Relaxed point defects in ZrNbFO4 (Cc)

Each is one defect in a periodic cell, named by the atoms that it adds and removes. Nearby atoms may have rearranged, and its site needn't be the most stable one. Unless it was free, the lattice is the bulk crystal's, which may come from another functional.

Nb in place of one F atom (F9Nb11O40Zr10, charge +3, atomic moments summing to 0.7 μB), loosely relaxed in r2SCAN:
70
Lattice="6.6375 -7.3899 -0.138 -8.0936 -2.4633 5.6802 -5.1815 -7.3899 -5.4041" pbc="T T T"
Nb -0.763 -13.224 -4.099
Zr -3.649 -11.013 -4.014
Zr -3.663 -6.034 -4.045
Nb -6.397 -8.423 -3.834
O -1.623 -15.091 -3.376
O -1.816 -10.121 -3.375
O 2.093 -12.015 -3.142
O -4.634 -9.257 -3.14
O -7.244 -9.992 -2.68
O -0.654 -7.574 -2.577
O -0.612 -12.49 -2.406
O 3.361 -9.441 -2.088
O -3.321 -7.027 -1.967
O -3.319 -11.809 -1.926
F -6.266 -7.904 -1.468
Zr 2.144 -11.215 -1.385
Nb -1.695 -6.289 -1.388
F 0.167 -5.248 -1.352
F -6.348 -12.706 -1.278
Nb -1.616 -11.179 -1.292
F 0.291 -10.232 -1.27
Zr 2.016 -6.072 -1.327
Zr -4.446 -13.608 -1.243
Zr -4.269 -8.831 -1.151
Nb -8.301 -8.671 -1.185
O -2.486 -14.479 -0.607
O -2.416 -9.508 -0.58
O -2.513 -4.627 -0.633
O -9.079 -11.997 -0.476
O 1.698 -7.732 -0.38
O 1.539 -2.906 -0.374
O -5.175 -15.147 -0.268
O 4.684 -7.269 -0.335
O -5.197 -10.242 -0.212
O -5.144 -5.347 -0.197
O -1.243 -2.393 0.105
O -1.392 -7.13 0.219
O -1.435 -12.09 0.268
O -7.996 -9.654 0.322
O -7.925 -14.441 0.389
O 2.614 -5.307 0.637
O -4.039 -12.695 0.83
O -3.978 -7.838 0.79
O -3.964 -2.892 0.764
O -10.63 -10.243 0.919
Nb -2.424 -3.871 1.292
F -0.368 -9.37 1.428
Nb -2.294 -8.533 1.443
Zr 1.565 -8.5 1.385
F -7.125 -7.029 1.539
Zr -5.227 -6.166 1.531
F -0.398 -4.506 1.471
Nb -9.018 -11.016 1.554
Zr -5.203 -10.925 1.6
Nb -9.064 -6.111 1.554
F -7.069 -11.863 1.651
O -3.172 -10.159 2.225
O -3.244 -5.313 2.163
O -9.913 -7.716 2.293
O 0.887 -6.976 2.402
O -5.854 -4.608 2.524
O -5.796 -9.376 2.626
O -2.09 -7.593 2.983
O -8.725 -5.203 3.116
O -4.677 -2.103 3.54
O -4.693 -7.036 3.626
Nb -3.058 -11.158 4.031
F -1.068 -10.334 4.17
Nb -3.083 -6.195 4.188
Zr -5.83 -3.835 4.275

Nb in place of one F atom (F9Nb11O40Zr10, charge +5, atomic moments summing to 0.7 μB), loosely relaxed in r2SCAN:
70
Lattice="6.6375 -7.3899 -0.138 -8.0936 -2.4633 5.6802 -5.1815 -7.3899 -5.4041" pbc="T T T"
Nb -0.912 -13.233 -4.127
Zr -3.673 -11.021 -3.999
Nb -6.337 -8.688 -3.696
O -1.506 -15.109 -3.459
O -1.835 -10.136 -3.355
O 2.012 -12.192 -3.134
O -4.566 -9.14 -3.103
O -7.243 -10.03 -2.668
O -0.585 -7.63 -2.575
O -0.712 -12.51 -2.476
O 3.317 -9.507 -2.188
O -3.153 -6.976 -1.981
O -3.331 -11.81 -1.906
Zr 2.108 -11.271 -1.447
F 0.28 -10.289 -1.358
F -6.279 -7.888 -1.443
Nb -1.486 -6.303 -1.386
Zr 2.224 -6.316 -1.378
Nb -1.666 -11.12 -1.3
F 0.37 -5.333 -1.334
Zr -4.453 -13.636 -1.248
F -6.356 -12.727 -1.19
Nb -8.3 -8.654 -1.111
Zr -4.224 -8.624 -1.043
O 4.211 -7.116 -0.702
O -2.472 -14.473 -0.58
O -2.41 -9.461 -0.579
O -2.441 -4.636 -0.646
O -9.133 -12.015 -0.437
O 1.516 -7.833 -0.378
O -5.134 -15.195 -0.289
O -5.144 -10.178 -0.331
O 1.49 -2.796 -0.285
O -5.067 -5.371 -0.156
O -1.374 -2.24 0.128
O -1.379 -12.049 0.256
O -1.334 -7.109 0.269
O -7.939 -14.572 0.385
O -7.97 -9.669 0.357
O 2.569 -5.289 0.665
O -4.025 -12.71 0.817
O -3.997 -2.936 0.754
O -3.945 -7.772 0.857
O -10.613 -10.231 0.951
Nb -2.506 -3.968 1.191
Zr -5.273 -10.998 1.406
Zr 1.537 -8.55 1.396
F -0.376 -9.411 1.513
Nb -2.241 -8.469 1.475
F -7.125 -7.01 1.525
F -0.443 -4.406 1.48
F -7.102 -11.967 1.553
Nb -9.018 -11.065 1.552
Zr -5.255 -6.126 1.616
Nb -8.977 -5.987 1.573
Zr -11.493 -8.397 1.656
O -3.177 -10.156 2.13
O -3.241 -5.324 2.23
O -9.753 -7.646 2.34
O 0.967 -6.971 2.386
O -5.787 -9.473 2.508
O -5.88 -4.556 2.581
O -2.072 -7.594 3.035
O -8.726 -5.124 3.161
O -4.708 -7.022 3.633
O -4.647 -2.092 3.569
Nb -3.211 -11.026 3.884
Nb -3.118 -6.188 4.238
Zr -5.931 -3.744 4.317
F -1.217 -10.302 4.362

Nb in place of one O atom (F10Nb11O39Zr10, charge +1), loosely relaxed in r2SCAN:
70
Lattice="6.6375 -7.3899 -0.138 -8.0936 -2.4633 5.6802 -5.1815 -7.3899 -5.4041" pbc="T T T"
Nb -0.96 -13.491 -4.08
Zr -3.866 -6.231 -4.068
Zr -3.711 -10.941 -3.967
F -5.729 -7.062 -3.952
O -1.806 -15.098 -3.37
O -1.785 -10.251 -3.341
O 2.565 -12.002 -3.133
O -4.43 -9.387 -2.999
O -0.657 -12.566 -2.56
O -0.796 -7.755 -2.481
O -7.346 -10.005 -2.426
O 3.337 -9.385 -2.08
O -3.342 -6.989 -1.999
O -3.31 -11.892 -1.95
O -9.946 -9.406 -1.773
F 0.38 -5.468 -1.467
Zr 2.257 -11.182 -1.393
Nb -1.673 -11.075 -1.41
F 0.325 -10.315 -1.402
Nb -1.758 -6.252 -1.299
Zr 2.378 -6.316 -1.27
Zr -4.483 -13.623 -1.243
F -6.386 -12.71 -1.163
Zr -4.448 -8.713 -1.191
Nb -8.338 -8.558 -1.233
F -6.363 -7.805 -1.165
O -2.533 -14.273 -0.762
O 4.212 -7.076 -0.739
O -2.508 -9.534 -0.592
O -2.471 -4.601 -0.587
O -9.148 -12.066 -0.486
O 1.509 -7.808 -0.368
O -5.133 -5.309 -0.28
O 1.466 -2.816 -0.339
O -5.134 -15.169 -0.191
O -5.188 -10.238 -0.208
O -1.301 -12.05 0.163
O -1.39 -2.243 0.195
O -7.974 -9.726 0.261
O -1.299 -7.235 0.263
O -8.018 -14.576 0.392
O 2.597 -5.326 0.652
O -4.067 -12.694 0.811
O -3.975 -7.743 0.794
O -4.017 -2.871 0.807
O -10.536 -10.153 0.973
Nb -2.31 -8.493 1.4
Zr 1.433 -8.544 1.41
Nb -8.937 -5.937 1.388
Nb -8.931 -11.16 1.452
F -0.44 -9.504 1.493
F -6.892 -6.921 1.488
Zr -4.993 -5.947 1.529
F -0.43 -4.47 1.48
Nb -2.354 -3.577 1.452
Zr -5.065 -10.961 1.559
F -6.976 -11.915 1.661
Nb -8.064 -8.71 2.08
O -3.271 -10.11 2.178
O -3.148 -5.217 2.19
O 0.719 -7.01 2.397
O -6.117 -9.344 2.5
O -5.878 -4.51 2.547
O -2.102 -7.618 3.006
O -8.801 -5.161 3.089
O -4.711 -7.016 3.556
Nb -3.045 -11.192 4.164
Nb -3.078 -6.282 4.217
F -1.128 -10.271 4.276
Zr -5.85 -3.798 4.316

Nb in place of one O atom (F10Nb11O39Zr10, charge +3), loosely relaxed in r2SCAN:
70
Lattice="6.6375 -7.3899 -0.138 -8.0936 -2.4633 5.6802 -5.1815 -7.3899 -5.4041" pbc="T T T"
Nb -0.986 -13.451 -4.075
F -5.778 -7.07 -3.956
Zr -3.905 -6.296 -4.042
Zr -3.736 -10.935 -3.949
O -1.794 -15.089 -3.321
O -1.791 -10.215 -3.322
O 2.653 -12.037 -3.145
O -4.4 -9.338 -3.013
O -0.633 -12.546 -2.554
O -0.814 -7.514 -2.639
O -7.243 -10.039 -2.461
O 3.315 -9.366 -2.087
O -3.273 -6.988 -1.966
O -3.266 -11.957 -1.915
F 0.317 -5.408 -1.585
Zr 2.244 -11.175 -1.438
Nb -1.668 -11.037 -1.438
F 0.333 -10.291 -1.397
Nb -8.293 -8.697 -1.343
Zr 2.308 -6.254 -1.263
Zr -4.446 -8.693 -1.195
F -6.352 -7.815 -1.157
Nb -1.701 -6.228 -1.243
Zr -4.521 -13.656 -1.147
F -6.362 -12.751 -1.136
O 4.138 -7.044 -0.74
O -2.481 -9.514 -0.591
O -2.441 -4.58 -0.594
O -9.19 -12.09 -0.502
O 1.44 -7.742 -0.361
O -5.095 -5.313 -0.32
O 1.449 -2.863 -0.342
O -5.151 -15.212 -0.162
O -5.116 -10.262 -0.213
O -8.996 -7.346 -0.023
O -7.83 -9.87 0.144
O -1.295 -12.039 0.166
O -1.399 -2.199 0.232
O -1.33 -7.172 0.269
O -8.037 -14.579 0.39
O 2.562 -5.316 0.664
O -4.016 -12.678 0.819
O -3.984 -7.743 0.799
O -4.016 -2.864 0.789
O -10.561 -10.17 0.893
Nb -8.965 -11.141 1.371
Nb -2.376 -8.545 1.438
Zr 1.425 -8.545 1.396
F -0.431 -4.486 1.444
Nb -2.356 -3.596 1.411
F -0.464 -9.448 1.459
F -6.866 -6.863 1.462
Zr -4.972 -5.905 1.505
Nb -8.891 -5.812 1.47
Zr -5.123 -10.973 1.551
F -7.021 -11.917 1.705
Nb -8.019 -8.66 1.834
O -3.311 -10.105 2.182
O -3.137 -5.21 2.2
O -6.2 -9.312 2.449
O 0.807 -7.047 2.517
O -5.922 -4.506 2.506
O -2.103 -7.621 2.997
O -8.785 -5.109 3.18
O -4.725 -7.021 3.532
O -4.74 -2.093 3.578
Nb -3.097 -11.143 4.223
Nb -3.104 -6.291 4.207
F -1.171 -10.247 4.283
Zr -5.931 -3.836 4.292

Nb in place of one O atom (F10Nb11O39Zr10, charge +5), loosely relaxed in r2SCAN:
70
Lattice="6.6375 -7.3899 -0.138 -8.0936 -2.4633 5.6802 -5.1815 -7.3899 -5.4041" pbc="T T T"
Nb -0.943 -13.422 -4.088
Zr -3.874 -6.266 -4.092
Zr -3.806 -10.999 -3.978
F -5.746 -7.043 -3.939
O -1.784 -15.077 -3.282
O -1.798 -10.187 -3.346
O 2.736 -12.043 -3.133
O -4.426 -9.421 -3.022
O -0.809 -7.267 -2.969
O -0.623 -12.491 -2.571
O -7.263 -10.079 -2.396
O 3.306 -9.383 -2.076
O -3.227 -7.044 -2.018
O -3.251 -11.972 -1.922
F 0.281 -5.45 -1.59
Zr 2.223 -11.191 -1.446
Nb -1.641 -11.113 -1.35
F 0.307 -10.29 -1.382
Nb -8.297 -8.698 -1.421
Zr -4.621 -13.534 -1.229
Zr -4.43 -8.725 -1.223
Zr 2.298 -6.271 -1.247
Nb -1.703 -6.24 -1.239
F -6.446 -12.656 -1.127
F -6.314 -7.87 -1.093
O 4.132 -7.043 -0.714
O -2.465 -9.538 -0.571
O -2.452 -4.625 -0.568
O -9.169 -12.064 -0.489
O 1.421 -7.753 -0.361
O -5.126 -5.335 -0.352
O 1.481 -2.926 -0.371
O -4.969 -15.138 -0.164
O -5.096 -10.292 -0.209
O -8.696 -7.389 0.062
O -1.298 -12.068 0.204
O -1.353 -7.2 0.233
O -7.884 -9.834 0.251
O -1.395 -2.23 0.252
O -8.004 -14.579 0.383
O 2.589 -5.32 0.673
O -4.043 -12.693 0.801
O -10.672 -10.296 0.846
O -3.986 -7.747 0.798
O -4.013 -2.878 0.79
Nb -9.117 -11.313 1.269
Nb -2.43 -8.61 1.42
Zr 1.373 -8.554 1.401
Nb -2.37 -3.597 1.417
Zr -5.186 -10.994 1.547
F -0.494 -9.454 1.469
Zr -4.952 -5.865 1.486
Nb -8.958 -5.811 1.537
F -0.465 -4.554 1.471
Nb -7.828 -8.527 1.71
F -7.126 -11.861 1.768
F -6.871 -6.715 1.816
O -3.34 -10.122 2.194
O -3.119 -5.231 2.208
O -6.093 -9.259 2.432
O 0.803 -7.025 2.49
O -5.833 -4.405 2.456
O -2.067 -7.637 2.995
O -8.722 -5.039 3.206
O -4.732 -6.994 3.546
O -4.765 -2.072 3.608
Nb -3.072 -6.383 4.133
Nb -3.131 -11.151 4.248
F -1.221 -10.186 4.324
Zr -6.053 -3.834 4.255

Nb in place of one O atom (F10Nb11O39Zr10, charge +7), loosely relaxed in r2SCAN:
70
Lattice="6.6375 -7.3899 -0.138 -8.0936 -2.4633 5.6802 -5.1815 -7.3899 -5.4041" pbc="T T T"
F 1.141 -14.179 -4.406
Nb -0.977 -13.572 -4.116
Zr -3.6 -10.872 -4.081
Zr -3.461 -6.12 -3.797
O -1.911 -15.032 -3.372
O -1.705 -10.134 -3.406
O 2.276 -11.931 -3.277
O -4.456 -9.397 -3.098
O -0.539 -12.552 -2.644
O -7.498 -10.062 -2.501
O -0.642 -7.59 -2.531
O -3.172 -11.977 -2.117
O 3.269 -9.423 -2.12
O -3.244 -7.048 -1.93
Nb -1.45 -11.212 -1.46
F -6.316 -12.81 -1.421
Zr 2.258 -11.33 -1.444
Zr 2.176 -6.134 -1.378
F 0.385 -10.278 -1.276
Zr -4.535 -8.861 -1.288
F -6.406 -7.934 -1.273
F 0.286 -5.336 -1.308
Nb -8.421 -8.565 -1.171
Nb -1.584 -6.276 -1.229
Zr -4.35 -13.029 -0.877
O 4.511 -6.98 -0.81
O -2.432 -9.59 -0.659
O -2.433 -4.636 -0.676
O -2.644 -14.349 -0.567
O -9.102 -11.843 -0.538
O 1.51 -2.884 -0.502
O -4.961 -10.647 -0.373
O -5.211 -5.442 -0.39
O -5.209 -15.113 -0.289
O 1.645 -7.64 -0.22
O -7.932 -14.413 0.098
O -1.45 -12.114 0.116
O -1.371 -2.22 0.201
O -8.085 -9.528 0.324
O -1.372 -7.166 0.343
O 2.763 -5.247 0.587
O -4.039 -7.923 0.724
O -3.947 -2.958 0.66
O -10.632 -10.254 0.895
O -3.993 -12.698 1.023
Nb -2.412 -8.762 1.109
Zr 1.618 -8.871 1.255
Zr -5.15 -6.081 1.399
Nb -2.193 -3.604 1.367
F -7.077 -11.822 1.492
F -0.384 -9.342 1.508
F -7.037 -6.983 1.518
F -0.325 -4.488 1.456
Nb -8.982 -10.964 1.593
Zr -5.215 -10.891 1.596
Nb -8.891 -6.158 1.61
O -3.126 -5.3 2.007
O -3.173 -10.179 2.187
O -9.738 -7.704 2.323
O -5.707 -4.485 2.428
O -5.862 -9.333 2.52
O -2.05 -7.673 2.911
O -8.669 -5.133 3.135
O -4.707 -6.917 3.503
O -4.873 -1.912 3.541
Nb -3.224 -5.86 3.891
Nb -3.149 -11.315 4.089
F -1.143 -10.271 4.175
Zr -5.847 -3.813 4.237
Nb -1.742 -8.326 4.599

Nb in place of one O atom (F10Nb11O39Zr10, charge -1), loosely relaxed in r2SCAN:
70
Lattice="6.6375 -7.3899 -0.138 -8.0936 -2.4633 5.6802 -5.1815 -7.3899 -5.4041" pbc="T T T"
Nb -0.856 -13.472 -4.11
Zr -3.662 -6.158 -4.069
Zr -3.644 -10.943 -3.966
F -5.589 -6.971 -3.929
O -1.799 -15.048 -3.399
O -1.817 -10.149 -3.3
O 2.522 -11.936 -3.14
O -4.503 -9.484 -2.97
O -0.612 -12.521 -2.579
O -7.311 -10.065 -2.443
O -0.688 -7.818 -2.288
O 3.311 -9.386 -2.064
O -3.258 -11.947 -1.981
O -3.385 -7.034 -1.982
Zr 2.272 -11.2 -1.375
Nb -1.637 -11.07 -1.42
Nb -8.323 -8.637 -1.416
F 0.354 -10.303 -1.344
Nb -1.769 -6.31 -1.326
Zr 2.439 -6.294 -1.251
F 0.443 -5.432 -1.32
Zr -4.401 -13.66 -1.227
F -6.317 -12.731 -1.213
Zr -4.467 -8.746 -1.194
F -6.354 -7.807 -1.229
O -2.512 -14.415 -0.669
O 4.258 -7.058 -0.707
O -2.55 -9.561 -0.573
O -2.472 -4.616 -0.578
O -9.102 -11.962 -0.492
O 1.551 -7.792 -0.361
O 1.469 -2.93 -0.395
O -5.175 -15.188 -0.251
O -5.142 -5.329 -0.282
O -5.271 -10.225 -0.175
O -1.341 -12.066 0.138
O -1.392 -2.217 0.213
O -1.316 -7.261 0.319
O -8.013 -14.499 0.376
O -8.191 -9.316 0.371
O 2.671 -5.31 0.668
O -4.077 -12.707 0.804
O -4.015 -7.776 0.809
O -3.999 -2.873 0.804
O -10.815 -10.348 0.869
Zr 1.395 -8.561 1.381
Nb -2.33 -8.494 1.408
Nb -8.948 -5.981 1.414
F -0.39 -4.488 1.444
Nb -2.308 -3.597 1.37
F -7.086 -11.781 1.544
Nb -9.051 -10.915 1.511
F -0.461 -9.534 1.472
F -6.918 -6.932 1.451
Zr -4.99 -5.97 1.525
Zr -5.108 -10.986 1.574
O -3.288 -10.149 2.195
O -3.148 -5.232 2.158
Nb -8.062 -8.622 2.271
O 0.735 -7.031 2.399
O -5.929 -4.555 2.498
O -6.053 -9.388 2.562
O -2.157 -7.632 3.024
O -8.826 -5.196 3.141
O -4.767 -2.106 3.498
O -4.705 -6.956 3.583
Nb -3.04 -11.209 4.116
F -1.13 -10.307 4.172
Nb -3.06 -6.187 4.211
Zr -5.876 -3.879 4.305

Nb in place of one O atom (F10Nb11O39Zr10, charge +2, atomic moments summing to 0.9 μB), loosely relaxed in r2SCAN:
70
Lattice="6.6375 -7.3899 -0.138 -8.0936 -2.4633 5.6802 -5.1815 -7.3899 -5.4041" pbc="T T T"
Nb -0.912 -13.43 -4.08
Zr -3.855 -6.239 -4.056
F -5.715 -7.064 -3.962
Zr -3.711 -10.941 -3.945
O -1.798 -15.079 -3.413
O -1.764 -10.227 -3.328
O 2.6 -11.992 -3.14
O -4.421 -9.387 -2.984
O -0.623 -12.544 -2.541
O -0.847 -7.709 -2.48
O -7.317 -10.075 -2.395
O 3.334 -9.392 -2.07
O -3.328 -6.978 -1.964
O -3.274 -11.923 -1.938
Zr 2.25 -11.191 -1.399
Nb -1.666 -11.047 -1.405
F 0.338 -10.29 -1.376
Nb -8.371 -8.574 -1.431
F 0.383 -5.466 -1.411
Zr -4.451 -13.665 -1.218
F -6.338 -12.74 -1.183
Zr -4.485 -8.696 -1.188
F -6.374 -7.801 -1.248
Nb -1.743 -6.257 -1.24
Zr 2.405 -6.262 -1.217
O 4.221 -7.057 -0.732
O -2.485 -14.433 -0.638
O -2.522 -9.534 -0.577
O -2.471 -4.606 -0.565
O -9.118 -12.017 -0.521
O 1.498 -7.784 -0.409
O -5.127 -5.322 -0.29
O 1.499 -2.853 -0.334
O -5.146 -15.193 -0.194
O -5.199 -10.229 -0.181
O -1.29 -12.042 0.17
O -1.4 -2.225 0.234
O -8.052 -9.466 0.284
O -1.304 -7.232 0.296
O -8.014 -14.54 0.393
O 2.617 -5.311 0.686
O -4.021 -12.703 0.803
O -3.996 -7.756 0.808
O -4.019 -2.863 0.8
O -10.586 -10.176 0.942
Zr 1.37 -8.555 1.343
Nb -8.977 -11.129 1.415
Nb -2.357 -8.527 1.426
F -6.923 -6.967 1.411
Nb -8.899 -5.896 1.428
Nb -2.361 -3.588 1.435
F -0.478 -9.518 1.467
Zr -5.011 -5.952 1.522
F -0.431 -4.47 1.457
F -7.004 -11.871 1.585
Zr -5.062 -10.999 1.559
Nb -7.979 -8.772 2.143
O -3.276 -10.133 2.191
O -3.162 -5.227 2.176
O 0.773 -7.028 2.415
O -6.077 -9.347 2.536
O -5.958 -4.562 2.533
O -2.119 -7.629 3.01
O -8.803 -5.171 3.138
O -4.783 -2.079 3.51
O -4.71 -6.989 3.562
Nb -3.064 -11.184 4.196
Nb -3.067 -6.245 4.197
F -1.142 -10.286 4.269
Zr -5.882 -3.827 4.296

Nb in place of one O atom (F10Nb11O39Zr10, charge +4, atomic moments summing to 0.9 μB), loosely relaxed in r2SCAN:
70
Lattice="6.6375 -7.3899 -0.138 -8.0936 -2.4633 5.6802 -5.1815 -7.3899 -5.4041" pbc="T T T"
Nb -0.97 -13.446 -4.083
Zr -3.891 -6.289 -4.064
Zr -3.761 -10.966 -3.968
F -5.763 -7.06 -3.946
O -1.796 -15.091 -3.314
O -1.782 -10.215 -3.345
O 2.713 -12.044 -3.139
O -4.405 -9.383 -3.013
O -0.867 -7.261 -2.878
O -0.633 -12.53 -2.562
O -7.223 -10.04 -2.444
O 3.302 -9.375 -2.075
O -3.254 -7.016 -1.975
O -3.26 -11.975 -1.917
F 0.286 -5.432 -1.579
Zr 2.232 -11.187 -1.445
Nb -1.653 -11.085 -1.39
F 0.318 -10.292 -1.398
Nb -8.292 -8.712 -1.389
Zr 2.297 -6.265 -1.266
Zr -4.592 -13.583 -1.199
Zr -4.432 -8.714 -1.202
Nb -1.7 -6.236 -1.217
F -6.416 -12.695 -1.113
F -6.329 -7.852 -1.086
O 4.129 -7.043 -0.73
O -2.468 -9.526 -0.589
O -2.445 -4.598 -0.584
O -9.209 -12.094 -0.481
O 1.421 -7.751 -0.367
O 1.439 -2.915 -0.37
O -5.11 -5.331 -0.346
O -5.025 -15.174 -0.151
O -5.107 -10.282 -0.206
O -8.802 -7.372 0.034
O -1.285 -12.04 0.186
O -7.886 -9.873 0.183
O -1.398 -2.205 0.244
O -1.35 -7.18 0.269
O -8.016 -14.587 0.391
O 2.571 -5.324 0.664
O -4.03 -12.696 0.804
O -3.979 -7.746 0.808
O -4.012 -2.885 0.79
O -10.644 -10.256 0.852
Nb -9.06 -11.222 1.333
Zr 1.4 -8.553 1.394
Nb -2.349 -3.589 1.41
Zr -5.159 -10.999 1.549
F -0.484 -9.443 1.454
Nb -2.409 -8.586 1.453
Zr -4.931 -5.863 1.493
Nb -8.918 -5.808 1.498
F -0.441 -4.522 1.452
Nb -7.867 -8.551 1.707
F -6.836 -6.753 1.702
F -7.084 -11.883 1.756
O -3.326 -10.129 2.19
O -3.108 -5.212 2.223
O -6.13 -9.289 2.433
O 0.794 -7.045 2.502
O -5.86 -4.437 2.47
O -2.095 -7.628 3.005
O -8.771 -5.091 3.202
O -4.733 -7.009 3.533
O -4.752 -2.087 3.588
Nb -3.118 -11.148 4.23
Nb -3.11 -6.326 4.189
F -1.2 -10.223 4.28
Zr -5.997 -3.851 4.277

Nb in place of one O atom (F10Nb11O39Zr10, charge +6, atomic moments summing to 0.9 μB), loosely relaxed in r2SCAN:
70
Lattice="6.6375 -7.3899 -0.138 -8.0936 -2.4633 5.6802 -5.1815 -7.3899 -5.4041" pbc="T T T"
F 1.143 -14.191 -4.376
Nb -0.983 -13.509 -4.107
Zr -3.604 -10.862 -4.089
Zr -3.461 -6.117 -3.804
O -1.9 -15.028 -3.387
O -1.709 -10.133 -3.418
O 2.282 -11.933 -3.264
O -4.457 -9.396 -3.088
O -0.562 -12.546 -2.607
O -0.647 -7.593 -2.571
O -7.494 -10.055 -2.502
O -3.178 -11.954 -2.113
O 3.306 -9.424 -2.109
O -3.245 -7.051 -1.941
F -6.294 -12.807 -1.454
Zr 2.273 -11.327 -1.434
Nb -1.466 -11.167 -1.438
Zr 2.174 -6.141 -1.388
F 0.391 -10.277 -1.298
Zr -4.512 -8.88 -1.269
F -6.388 -7.948 -1.262
Nb -1.583 -6.285 -1.255
F 0.289 -5.334 -1.33
Nb -8.417 -8.549 -1.195
Zr -4.338 -13.008 -0.863
O 4.515 -6.988 -0.812
O -2.43 -9.575 -0.669
O -2.429 -4.649 -0.676
O -2.637 -14.339 -0.582
O -9.084 -11.874 -0.544
O 1.487 -2.865 -0.506
O -4.952 -10.679 -0.365
O -5.206 -5.432 -0.384
O -5.219 -15.061 -0.256
O 1.639 -7.649 -0.244
O -1.463 -12.102 0.124
O -1.378 -2.245 0.198
O -8.06 -14.44 0.26
O -8.092 -9.52 0.3
O -1.37 -7.155 0.32
O 2.697 -5.263 0.606
O -4.052 -7.913 0.71
O -3.947 -2.949 0.658
O -10.633 -10.253 0.878
O -3.987 -12.708 1.042
Nb -2.421 -8.729 1.152
Zr 1.631 -8.859 1.251
F -0.372 -9.34 1.429
Zr -5.129 -6.048 1.419
Nb -2.213 -3.648 1.396
F -7.062 -11.831 1.486
F -7.021 -6.983 1.517
F -0.324 -4.488 1.452
Nb -8.976 -10.981 1.551
Zr -5.193 -10.913 1.619
Nb -8.876 -6.155 1.61
O -3.165 -5.271 2.021
O -3.188 -10.184 2.162
O -9.735 -7.705 2.309
O -5.77 -4.465 2.399
O -5.884 -9.357 2.516
O -2.055 -7.714 2.878
O -8.652 -5.14 3.131
O -4.702 -6.961 3.486
O -4.875 -1.904 3.534
Nb -3.173 -5.978 3.947
Nb -3.11 -11.311 4.114
F -1.121 -10.231 4.092
Zr -5.799 -3.826 4.227
Nb -1.756 -8.291 4.676

F in place of one O atom (F21Nb20O79Zr20, charge +1), loosely relaxed in r2SCAN:
140
Lattice="-2.9121 4.9266 11.0842 13.2751 0 -0.2761 -3.7254 7.3899 -10.9462" pbc="T T T"
O -1.088 7.015 -10.295
F 9.148 7.837 -9.799
O 6.358 7.072 -9.073
O 3.689 7.806 -8.692
O 0.768 7.167 -8.114
O 4.825 5.331 -7.633
O -1.81 7.794 -7.504
Nb 6.463 6.103 -7.013
F 8.417 6.932 -7.018
Zr 3.716 8.529 -6.912
Nb -0.134 8.567 -6.852
Zr -2.944 6.018 -6.737
O 5.634 7.712 -6.308
O -1.001 5.242 -6.156
O 9.588 4.495 -6.042
O 2.943 7.005 -5.94
O -3.663 9.447 -5.784
O 6.685 5.156 -5.47
O 0.068 7.619 -5.325
O 4.084 4.538 -4.865
O 4.105 9.458 -4.871
O -2.528 6.983 -4.729
Zr 9.59 3.784 -4.252
F 7.682 7.839 -4.254
F 7.662 2.912 -4.238
Nb 5.717 3.758 -4.247
Zr 2.974 6.308 -4.157
Nb 5.742 8.695 -4.249
F 1.059 5.381 -4.087
Nb -0.904 6.193 -4.096
F 1.037 10.308 -4.116
Zr -3.669 8.721 -3.998
O 4.907 7.084 -3.537
O -1.735 4.597 -3.385
O -1.732 9.538 -3.405
O 8.874 5.329 -3.277
O 2.201 2.82 -3.077
O 2.23 7.816 -3.145
O -4.404 10.251 -3.017
O 5.953 4.704 -2.702
O 5.978 9.634 -2.703
O -0.672 2.221 -2.557
O -0.672 7.154 -2.563
O 10.003 2.858 -2.224
O 3.372 5.348 -2.123
O 3.375 10.254 -2.092
O -3.263 7.795 -1.965
Zr 8.86 1.118 -1.49
Nb 4.988 1.169 -1.48
F 6.933 2.013 -1.481
Zr 8.901 6.047 -1.494
Nb 5.046 6.137 -1.478
F 6.966 6.95 -1.481
Nb 5.007 11.031 -1.47
Zr 2.319 3.734 -1.417
Zr 2.232 8.524 -1.358
Nb -1.633 3.623 -1.333
F 0.34 4.427 -1.309
Nb -1.631 8.566 -1.337
F 0.312 9.407 -1.348
Zr -4.405 10.953 -1.23
O 4.11 2.778 -0.767
O 4.181 7.709 -0.774
O -2.452 5.239 -0.62
O -2.466 10.172 -0.623
O 8.131 4.533 -0.507
O 8.134 9.438 -0.502
O 1.524 6.97 -0.379
O 1.493 11.903 -0.367
F 1.483 2.073 -0.344
O 5.202 5.158 0.048
O 5.23 0.242 0.065
O 5.238 10.08 0.07
O -1.381 2.679 0.206
O -1.391 7.623 0.203
O 9.279 2.069 0.537
O 9.288 6.995 0.536
O 2.615 4.496 0.679
O 2.641 9.45 0.675
Nb 10.906 1.288 1.155
F 6.208 2.922 1.278
Nb 4.264 3.743 1.301
Zr 8.143 3.812 1.276
F 6.219 7.837 1.296
Nb 4.275 8.684 1.303
Zr 8.142 8.725 1.283
F -0.41 5.379 1.44
Nb -2.356 6.22 1.438
Zr 1.509 6.277 1.417
F -0.425 10.315 1.433
Nb -2.367 11.138 1.427
Zr 1.509 11.192 1.418
Zr 1.523 1.265 1.559
O 10.081 4.617 1.867
O 3.427 2.129 2.006
O 3.446 7.07 2.007
O -3.199 9.548 2.142
O 7.401 5.336 2.265
O 7.422 10.269 2.269
O 0.779 2.851 2.385
O 0.77 7.803 2.403
O 11.152 2.237 2.694
O 4.494 4.687 2.834
O 4.509 9.622 2.845
O -2.124 7.169 2.978
O 8.557 2.874 3.302
O 8.552 7.792 3.312
O 1.911 5.326 3.441
Nb 10.194 3.647 3.923
F 5.499 2.026 4.048
Zr 7.419 6.049 4.052
Nb 3.541 6.112 4.07
F 5.489 6.931 4.056
Zr 0.783 3.592 4.184
F -1.13 4.484 4.189
Zr 0.773 8.527 4.184
Nb -3.086 8.556 4.213
F -1.149 9.413 4.198
O 9.358 5.245 4.641
O 2.723 2.771 4.772
O 2.705 7.709 4.784
O 6.683 4.52 5.038
O 0.035 7.005 5.192
O 10.429 2.698 5.463
O 3.774 5.155 5.604
O -2.853 7.621 5.757
O 7.824 6.986 6.085
O 1.182 4.524 6.201
Nb 9.456 6.209 6.705
Nb 2.822 3.751 6.839
Zr 6.694 3.805 6.823
F -1.874 5.366 6.972
Zr 0.048 6.245 6.951
O 8.626 4.607 7.416
O 1.966 7.079 7.552
O 5.949 5.332 7.809
O 3.035 4.702 8.379
O 0.444 5.318 8.99
F -2.588 4.494 9.753
O 7.892 5.243 10.187
